Relaxed point defects in PtY (P63/mmc)

Each is one defect in a periodic cell, named by the atoms that it adds and removes. Nearby atoms may have rearranged, and its site needn't be the most stable one. Unless it was free, the lattice is the bulk crystal's, which may come from another functional.

One Y vacancy (Pt24Y23), relaxed in r2SCAN:
47
Lattice="8.7439 0 -5.6746 -4.3719 7.5724 -5.6746 4.3719 7.5724 5.6746" pbc="T T T"
Pt 4.371 7.497 -8.581
Pt 6.573 3.753 -8.484
Y 2.239 8.869 -7.207
Y 6.501 8.863 -7.207
Y 4.397 5.063 -7.093
Pt 0.009 7.59 -5.696
Pt 4.351 7.602 -5.702
Pt 8.724 7.572 -5.696
Pt 6.543 11.326 -5.702
Pt 6.492 3.824 -5.606
Pt 8.744 15.069 -5.606
Y 2.163 6.324 -4.256
Y 6.527 6.381 -4.267
Y 0.077 10.088 -4.267
Y 4.372 10.097 -4.276
Y 8.744 10.07 -4.256
Y 6.512 13.82 -4.267
Y 4.295 2.516 -4.245
Y -2.14 6.248 -4.245
Pt 6.493 3.824 -2.906
Pt 4.363 0.017 -2.816
Pt 2.15 3.789 -2.81
Pt -0.011 7.556 -2.816
Pt 4.353 7.582 -2.832
Pt 8.764 7.572 -2.816
Pt 6.559 11.338 -2.832
Pt 2.204 11.37 -2.832
Y 8.747 4.985 -1.532
Y 4.372 5.019 -1.419
Y 2.182 8.832 -1.419
Y 6.561 8.832 -1.419
Y -0.025 12.635 -1.419
Y 4.372 12.625 -1.419
Y 2.133 1.297 -1.305
Y -0.004 4.985 -1.305
Y 10.986 8.863 -1.305
Pt 6.594 3.789 -0.028
Pt 4.39 7.582 -0.006
Pt 8.754 7.556 -0.021
Pt 2.185 11.338 -0.006
Pt 6.54 11.37 -0.006
Pt 2.251 3.824 0.069
Y 6.581 6.324 1.419
Y 2.217 6.381 1.429
Y 4.372 10.097 1.438
Pt 2.252 3.824 2.768
Pt 4.393 7.602 2.865

One Pt vacancy (Pt23Y24), relaxed in r2SCAN:
47
Lattice="8.7439 0 -5.6746 -4.3719 7.5724 -5.6746 4.3719 7.5724 5.6746" pbc="T T T"
Pt 4.372 7.572 -8.443
Y 4.387 5.037 -7.057
Y 2.169 8.827 -7.057
Y 6.56 8.853 -7.057
Pt 6.593 3.733 -5.664
Pt 2.186 3.786 -5.675
Pt -0.064 7.569 -5.664
Pt 6.587 11.416 -5.664
Pt 4.372 7.572 -5.62
Y 4.395 2.506 -4.262
Y -0.027 10.086 -4.262
Y 8.748 10.125 -4.262
Y 8.751 2.469 -4.197
Y -2.237 6.332 -4.197
Y 2.158 6.307 -4.244
Y 6.575 6.288 -4.244
Y 4.383 10.123 -4.244
Y 6.602 13.916 -4.197
Pt 4.372 0 -2.837
Pt -2.186 3.786 -2.837
Pt 2.18 3.76 -2.849
Pt 6.577 3.768 -2.825
Pt -0.025 7.564 -2.825
Pt 4.372 7.572 -2.837
Pt 8.769 7.58 -2.849
Pt 2.166 11.377 -2.849
Pt 6.564 11.385 -2.825
Y 2.142 1.229 -1.478
Y 10.981 8.813 -1.478
Y -0.007 12.676 -1.478
Y -0.004 5.02 -1.413
Y 4.361 5.022 -1.431
Y 8.771 5.059 -1.413
Y 6.586 8.838 -1.431
Y 2.168 8.857 -1.431
Y 4.349 12.638 -1.413
Pt 4.372 7.572 -0.054
Pt 2.157 3.729 -0.01
Pt 6.558 3.786 0
Pt 0 7.572 0
Pt 8.808 7.576 -0.01
Pt 2.151 11.412 -0.01
Y 2.184 6.292 1.382
Y 6.575 6.318 1.382
Y 4.357 10.108 1.382
Pt 2.186 3.786 2.837
Pt 4.372 7.572 2.768
